Relaxed structures from a DFT study of iPrOH adsorbed on a free monolayer of WSe2

They can include metastable forms and reference structures, such as a clean host or a free molecule. Learned potentials proposed many of the starting structures, and made any amorphous part.

A slab (C3H8OSe32W16), relaxed in r2SCAN+rVV10 with the first atom held:
60
Lattice="13.1999 0 0 -6.5999 11.4314 0 0 0 24" pbc="T T F"
Se 1.65 0.953 5
Se 4.952 0.952 4.998
Se 8.25 0.951 4.998
Se 11.551 0.952 4.999
Se 0.002 3.81 4.996
Se 3.301 3.811 4.996
Se 6.602 3.81 4.998
Se 9.9 3.81 4.997
Se -1.649 6.669 4.998
Se 1.651 6.667 4.999
Se 4.951 6.669 4.998
Se 8.251 6.668 4.999
Se -3.298 9.525 4.998
Se 0.001 9.525 5
Se 3.3 9.525 4.999
Se 6.601 9.525 4.998
W -0.001 1.907 6.664
W 3.303 1.908 6.661
W 6.601 1.905 6.663
W 9.9 1.905 6.662
W -1.649 4.762 6.66
W 1.651 4.762 6.663
W 4.952 4.762 6.661
W 8.252 4.762 6.663
W -3.299 7.62 6.663
W 0.002 7.62 6.664
W 3.301 7.62 6.664
W 6.601 7.62 6.663
W -4.949 10.476 6.662
W -1.649 10.478 6.664
W 1.651 10.478 6.664
W 4.951 10.477 6.662
Se 1.653 0.95 8.322
Se 4.951 0.953 8.327
Se 8.251 0.953 8.328
Se 11.547 0.951 8.325
Se -0.001 3.815 8.327
Se 3.303 3.813 8.327
Se 6.601 3.811 8.327
Se 9.903 3.81 8.328
Se -1.649 6.666 8.327
Se 1.651 6.666 8.329
Se 4.951 6.667 8.327
Se 8.251 6.667 8.327
Se -3.299 9.525 8.328
Se 0.001 9.525 8.328
Se 3.301 9.525 8.328
Se 6.601 9.526 8.328
H -0.035 1.897 10.566
H 2.262 2.333 10.897
O 1.612 2.951 11.249
C 0.412 2.218 11.52
H -0.696 4.061 11.565
H 1.396 0.32 11.835
C -0.537 3.184 12.195
C 0.702 0.986 12.355
H -1.501 2.707 12.377
H -0.214 0.424 12.548
H -0.122 3.515 13.149
H 1.147 1.271 13.311

A slab (C3H8OSe32W16), relaxed in r2SCAN+rVV10 with the first atom held:
60
Lattice="13.1999 0 0 -6.5999 11.4314 0 0 0 24" pbc="T T F"
Se 1.65 0.953 5
Se 4.951 0.953 4.996
Se 8.251 0.952 4.999
Se 11.55 0.952 4.999
Se -0.001 3.81 4.997
Se 3.301 3.809 4.994
Se 6.601 3.809 4.996
Se 9.899 3.809 4.997
Se -1.65 6.669 4.997
Se 1.651 6.668 4.997
Se 4.95 6.669 4.997
Se 8.25 6.668 4.998
Se -3.3 9.525 4.997
Se 0.002 9.526 4.997
Se 3.301 9.526 4.999
Se 6.599 9.525 4.998
W -0.001 1.906 6.663
W 3.303 1.906 6.663
W 6.6 1.905 6.662
W 9.9 1.905 6.664
W -1.651 4.764 6.66
W 1.652 4.762 6.66
W 4.95 4.763 6.659
W 8.249 4.762 6.662
W -3.3 7.62 6.662
W 0.001 7.62 6.662
W 3.301 7.62 6.662
W 6.6 7.62 6.663
W -4.95 10.476 6.661
W -1.649 10.479 6.66
W 1.651 10.479 6.663
W 4.951 10.479 6.664
Se 1.652 0.95 8.323
Se 4.952 0.951 8.327
Se 8.25 0.953 8.328
Se 11.55 0.953 8.329
Se -0.001 3.814 8.324
Se 3.304 3.812 8.324
Se 6.598 3.81 8.327
Se 9.899 3.811 8.327
Se -1.65 6.668 8.326
Se 1.651 6.666 8.327
Se 4.95 6.666 8.327
Se 8.25 6.667 8.327
Se -3.298 9.527 8.326
Se 0 9.526 8.326
Se 3.3 9.525 8.328
Se 6.601 9.525 8.328
H 1.629 2.937 10.632
H 3.136 1.144 10.89
O 3.383 2.01 11.232
H 3.259 4.57 11.528
C 2.178 2.711 11.56
H 1.01 0.936 11.959
C 2.603 4.014 12.2
H 1.732 4.631 12.426
C 1.286 1.871 12.455
H 0.364 2.405 12.694
H 3.147 3.819 13.127
H 1.803 1.629 13.386

A slab (C3H8OSe32W16), relaxed in r2SCAN+rVV10 with the first atom held:
60
Lattice="13.1999 0 0 -6.5999 11.4314 0 0 0 24" pbc="T T F"
Se 1.65 0.953 5
Se 4.951 0.952 4.997
Se 8.25 0.952 4.998
Se 11.549 0.953 4.995
Se -0.001 3.81 4.998
Se 3.3 3.81 4.998
Se 6.6 3.809 4.998
Se 9.9 3.809 4.999
Se -1.65 6.667 4.998
Se 1.649 6.667 4.999
Se 4.949 6.666 4.996
Se 8.251 6.666 4.996
Se -3.3 9.524 4.997
Se 0 9.525 4.998
Se 3.298 9.525 4.996
Se 6.598 9.524 4.993
W -0.005 1.905 6.662
W 3.304 1.905 6.663
W 6.6 1.904 6.663
W 9.901 1.903 6.663
W -1.65 4.762 6.663
W 1.649 4.761 6.663
W 4.95 4.762 6.662
W 8.25 4.762 6.662
W -3.301 7.619 6.662
W -0.001 7.62 6.663
W 3.3 7.62 6.662
W 6.599 7.619 6.658
W -4.952 10.474 6.659
W -1.65 10.479 6.661
W 1.65 10.477 6.662
W 4.949 10.479 6.659
Se 11.549 0.949 8.33
Se 1.65 0.952 8.32
Se 4.951 0.951 8.328
Se 8.251 0.951 8.327
Se -0.001 3.809 8.328
Se 3.3 3.81 8.328
Se 6.6 3.81 8.327
Se 9.899 3.809 8.328
Se -1.651 6.667 8.328
Se 1.65 6.668 8.327
Se 4.951 6.668 8.326
Se 8.248 6.667 8.327
Se -3.3 9.525 8.324
Se 0 9.525 8.327
Se 3.301 9.526 8.326
Se 6.593 9.523 8.321
H -5.797 11.387 10.659
H -4.905 8.882 10.931
H -3.592 10.991 11.468
O -6.308 11.208 11.457
H 6.749 8.584 11.742
C 7.759 8.972 11.881
C -5.485 10.425 12.328
C -4.096 11.029 12.44
H 8.275 8.351 12.616
H 2.448 0.638 12.759
H -3.481 10.476 13.152
H -5.989 10.485 13.298
